Relaxed structures: P-3m1 MgAl2C2(0001) on R-3m RbLaSe2(0001)

7 cells of MgAl2C2(0001) on 4 of RbLaSe2(0001), with [1-540] along [1-210]; the film is strained by −0.2% and −0.2% in the plane and +0.2% along its normal. The learned potential PET-MAD placed the film on the substrate, for up to three pairs of terminations. DFT then relaxed up to 6 Å on each side of the interface, with the rest of the substrate held and the rest of the film rigid, and the same atoms of each slab alone.

The interface (56 Al, 56 C, 12 La, 28 Mg, 12 Rb and 24 Se atoms), relaxed in r2SCAN+rVV10:
188
Lattice="-8.8856 0 0 4.4428 -7.6952 0 0 0 61.44" pbc="T T F"
Rb -2.254 -3.869 6.811
Rb -4.475 -0.021 6.811
Se -0.011 -5.135 8.81
Se -2.232 -1.287 8.81
Se -4.442 -5.13 8.852
Se -6.664 -1.282 8.852
La 2.24 -6.402 10.412
La 0.019 -2.554 10.412
La -2.246 -6.425 10.451
La -4.468 -2.578 10.451
Se -2.221 -3.848 12.042
Se 2.221 -3.848 12.042
Se -4.443 0 12.042
Se 0 0 12.042
Rb -4.443 -5.13 14.371
Rb 0 -5.13 14.371
Rb -6.664 -1.282 14.371
Rb -2.221 -1.282 14.371
Se -2.221 -6.413 16.699
Se 2.221 -6.413 16.699
Se -4.443 -2.565 16.699
Se 0 -2.565 16.699
La -2.221 -3.848 18.314
La 2.221 -3.848 18.314
La -4.443 0 18.314
La 0 0 18.314
Se -4.443 -5.13 19.929
Se 0 -5.13 19.929
Se -6.664 -1.282 19.929
Se -2.221 -1.282 19.929
Rb -2.221 -6.413 22.257
Rb 2.221 -6.413 22.257
Rb -4.443 -2.565 22.257
Rb 0 -2.565 22.257
Se -4.42 -7.681 24.592
Se -2.241 -3.857 24.584
Se -6.641 -3.834 24.592
Se -4.467 -0.013 24.588
La -4.459 -5.138 26.238
La 0.018 -5.118 26.174
La -6.688 -1.294 26.247
La -2.205 -1.268 26.175
Se -2.201 -6.412 27.847
Se 2.223 -6.408 27.791
Se -0.032 -2.579 27.794
Se -4.436 -2.544 27.847
Rb 0.091 -7.643 29.835
Rb -2.221 -3.841 29.806
Al 2.005 -6.325 33.245
Al -6.262 -3.035 33.229
Al 0.093 -0.834 33.237
Al -1.196 -7.43 33.278
Al -3.73 -5.241 33.252
Al -0.53 -4.133 33.258
Al -3.084 -1.932 33.259
C -2.447 -3.772 33.636
C -3.092 -7.064 33.702
C 0.093 -5.971 33.659
C -5.624 -4.859 33.699
C 0.726 -2.663 33.693
C -4.991 -1.569 33.663
C -1.813 -0.468 33.671
Mg -4.986 -6.699 35.259
Mg -1.824 -5.597 35.266
Mg 1.374 -4.492 35.26
Mg -4.371 -3.405 35.256
Mg -1.167 -2.294 35.259
Mg -6.907 -1.212 35.259
Mg -3.709 -0.099 35.259
C -1.18 -7.43 36.819
C 1.994 -6.332 36.821
C -3.718 -5.231 36.822
C -0.547 -4.133 36.818
C -6.257 -3.034 36.823
C -3.085 -1.933 36.816
C 0.089 -0.836 36.823
Al -3.084 -7.065 37.286
Al 0.089 -5.965 37.284
Al -5.622 -4.867 37.287
Al -2.451 -3.764 37.284
Al 0.723 -2.669 37.288
Al -4.989 -1.567 37.283
Al -1.815 -0.469 37.287
Al -1.18 -7.431 39.02
Al 1.993 -6.332 39.02
Al -3.719 -5.232 39.02
Al -0.545 -4.133 39.02
Al -6.257 -3.034 39.02
Al -3.084 -1.935 39.02
Al 0.089 -0.835 39.02
C -3.084 -7.065 39.485
C 0.089 -5.965 39.485
C -5.623 -4.866 39.485
C -2.449 -3.767 39.485
C 0.724 -2.667 39.485
C -4.988 -1.568 39.485
C -1.815 -0.469 39.485
Mg -4.988 -6.698 41.042
Mg -1.815 -5.599 41.042
Mg 1.359 -4.5 41.042
Mg -4.354 -3.4 41.042
Mg -1.18 -2.301 41.042
Mg -6.892 -1.202 41.042
Mg -3.719 -0.102 41.042
C -1.18 -7.431 42.599
C 1.993 -6.332 42.599
C -3.719 -5.232 42.599
C -0.545 -4.133 42.599
C -6.257 -3.034 42.599
C -3.084 -1.935 42.599
C 0.089 -0.835 42.599
Al -3.084 -7.065 43.064
Al 0.089 -5.965 43.064
Al -5.623 -4.866 43.064
Al -2.449 -3.767 43.064
Al 0.724 -2.667 43.064
Al -4.988 -1.568 43.064
Al -1.815 -0.469 43.064
Al -1.18 -7.431 44.792
Al 1.993 -6.332 44.792
Al -3.719 -5.232 44.792
Al -0.545 -4.133 44.792
Al -6.257 -3.034 44.792
Al -3.084 -1.935 44.792
Al 0.089 -0.835 44.792
C -3.084 -7.065 45.258
C 0.089 -5.965 45.258
C -5.623 -4.866 45.258
C -2.449 -3.767 45.258
C 0.724 -2.667 45.258
C -4.988 -1.568 45.258
C -1.815 -0.469 45.258
Mg -4.988 -6.698 46.814
Mg -1.815 -5.599 46.814
Mg 1.359 -4.5 46.814
Mg -4.354 -3.4 46.814
Mg -1.18 -2.301 46.814
Mg -6.892 -1.202 46.814
Mg -3.719 -0.102 46.814
C -1.18 -7.431 48.371
C 1.993 -6.332 48.371
C -3.719 -5.232 48.371
C -0.545 -4.133 48.371
C -6.257 -3.034 48.371
C -3.084 -1.935 48.371
C 0.089 -0.835 48.371
Al -3.084 -7.065 48.837
Al 0.089 -5.965 48.837
Al -5.623 -4.866 48.837
Al -2.449 -3.767 48.837
Al 0.724 -2.667 48.837
Al -4.988 -1.568 48.837
Al -1.815 -0.469 48.837
Al -1.18 -7.431 50.571
Al 1.994 -6.332 50.571
Al -3.719 -5.232 50.571
Al -0.545 -4.133 50.571
Al -6.257 -3.034 50.571
Al -3.084 -1.935 50.571
Al 0.089 -0.835 50.571
C -3.083 -7.065 51.032
C 0.09 -5.965 51.032
C -5.622 -4.866 51.032
C -2.449 -3.767 51.032
C 0.725 -2.668 51.032
C -4.987 -1.568 51.032
C -1.814 -0.469 51.032
Mg -4.987 -6.694 52.59
Mg -1.813 -5.595 52.59
Mg 1.36 -4.496 52.59
Mg -4.352 -3.396 52.59
Mg -1.178 -2.297 52.59
Mg -6.891 -1.198 52.59
Mg -3.717 -0.099 52.59
C -1.178 -7.426 54.174
C 1.995 -6.326 54.174
C -3.717 -5.227 54.174
C -0.543 -4.128 54.174
C -6.256 -3.028 54.174
C -3.082 -1.929 54.174
C 0.091 -0.83 54.174
Al -3.082 -7.06 54.61
Al 0.091 -5.96 54.61
Al -5.621 -4.861 54.61
Al -2.447 -3.762 54.61
Al 0.726 -2.663 54.61
Al -4.986 -1.563 54.61
Al -1.813 -0.464 54.61

The strained slab of P-3m1 MgAl2C2(0001) alone (56 Al, 56 C and 28 Mg atoms), relaxed in r2SCAN+rVV10:
140
Lattice="-8.8856 0 0 4.4428 -7.6952 0 0 0 34.56" pbc="T T F"
Al -1.178 -7.431 6.604
Al 1.995 -6.332 6.605
Al -3.717 -5.233 6.604
Al -0.543 -4.133 6.605
Al -6.256 -3.034 6.604
Al -3.083 -1.935 6.605
Al 0.091 -0.835 6.604
C -3.082 -7.065 7.032
C 0.091 -5.966 7.032
C -5.621 -4.866 7.032
C -2.448 -3.767 7.032
C 0.725 -2.667 7.032
C -4.987 -1.569 7.032
C -1.813 -0.469 7.032
Mg -4.986 -6.699 8.608
Mg -1.812 -5.599 8.608
Mg 1.361 -4.5 8.608
Mg -4.351 -3.401 8.608
Mg -1.178 -2.301 8.608
Mg -6.89 -1.202 8.608
Mg -3.717 -0.103 8.608
C -1.177 -7.432 10.174
C 1.996 -6.332 10.174
C -3.716 -5.233 10.174
C -0.542 -4.134 10.174
C -6.255 -3.034 10.174
C -3.081 -1.935 10.174
C 0.092 -0.836 10.174
Al -3.081 -7.065 10.636
Al 0.092 -5.966 10.636
Al -5.62 -4.867 10.636
Al -2.447 -3.767 10.636
Al 0.727 -2.668 10.636
Al -4.985 -1.569 10.636
Al -1.812 -0.469 10.636
Al -1.177 -7.432 12.372
Al 1.996 -6.332 12.372
Al -3.716 -5.233 12.372
Al -0.542 -4.134 12.372
Al -6.254 -3.034 12.372
Al -3.081 -1.935 12.372
Al 0.092 -0.836 12.372
C -3.081 -7.065 12.837
C 0.092 -5.966 12.837
C -5.62 -4.867 12.837
C -2.446 -3.767 12.837
C 0.727 -2.668 12.837
C -4.985 -1.569 12.837
C -1.812 -0.469 12.837
Mg -4.985 -6.699 14.394
Mg -1.812 -5.599 14.394
Mg 1.362 -4.5 14.394
Mg -4.35 -3.401 14.394
Mg -1.177 -2.301 14.394
Mg -6.889 -1.202 14.394
Mg -3.716 -0.103 14.394
C -1.177 -7.432 15.951
C 1.996 -6.332 15.951
C -3.716 -5.233 15.951
C -0.542 -4.134 15.951
C -6.254 -3.034 15.951
C -3.081 -1.935 15.951
C 0.092 -0.836 15.951
Al -3.081 -7.065 16.416
Al 0.092 -5.966 16.416
Al -5.62 -4.867 16.416
Al -2.446 -3.767 16.416
Al 0.727 -2.668 16.416
Al -4.985 -1.569 16.416
Al -1.812 -0.469 16.416
Al -1.177 -7.432 18.144
Al 1.996 -6.332 18.144
Al -3.716 -5.233 18.144
Al -0.542 -4.134 18.144
Al -6.254 -3.034 18.144
Al -3.081 -1.935 18.144
Al 0.092 -0.836 18.144
C -3.081 -7.065 18.609
C 0.092 -5.966 18.609
C -5.62 -4.867 18.609
C -2.446 -3.767 18.609
C 0.727 -2.668 18.609
C -4.985 -1.569 18.609
C -1.812 -0.469 18.609
Mg -4.985 -6.699 20.166
Mg -1.812 -5.599 20.166
Mg 1.362 -4.5 20.166
Mg -4.35 -3.401 20.166
Mg -1.177 -2.301 20.166
Mg -6.889 -1.202 20.166
Mg -3.716 -0.103 20.166
C -1.177 -7.432 21.723
C 1.996 -6.332 21.723
C -3.716 -5.233 21.723
C -0.542 -4.134 21.723
C -6.254 -3.034 21.723
C -3.081 -1.935 21.723
C 0.092 -0.836 21.723
Al -3.081 -7.065 22.188
Al 0.092 -5.966 22.188
Al -5.62 -4.867 22.188
Al -2.446 -3.767 22.188
Al 0.727 -2.668 22.188
Al -4.985 -1.569 22.188
Al -1.812 -0.469 22.188
Al -1.177 -7.432 23.922
Al 1.997 -6.332 23.922
Al -3.716 -5.233 23.922
Al -0.542 -4.134 23.922
Al -6.254 -3.034 23.922
Al -3.081 -1.935 23.922
Al 0.093 -0.836 23.922
C -3.08 -7.065 24.384
C 0.093 -5.966 24.384
C -5.619 -4.867 24.384
C -2.446 -3.767 24.384
C 0.728 -2.668 24.384
C -4.984 -1.569 24.384
C -1.811 -0.469 24.384
Mg -4.983 -6.695 25.942
Mg -1.81 -5.596 25.942
Mg 1.363 -4.496 25.942
Mg -4.349 -3.397 25.942
Mg -1.175 -2.298 25.942
Mg -6.888 -1.198 25.942
Mg -3.714 -0.099 25.942
C -1.175 -7.426 27.526
C 1.998 -6.327 27.526
C -3.714 -5.228 27.526
C -0.54 -4.128 27.526
C -6.253 -3.029 27.526
C -3.079 -1.93 27.526
C 0.094 -0.83 27.526
Al -3.079 -7.06 27.961
Al 0.094 -5.961 27.961
Al -5.618 -4.862 27.961
Al -2.444 -3.762 27.961
Al 0.729 -2.663 27.961
Al -4.983 -1.564 27.961
Al -1.81 -0.464 27.961
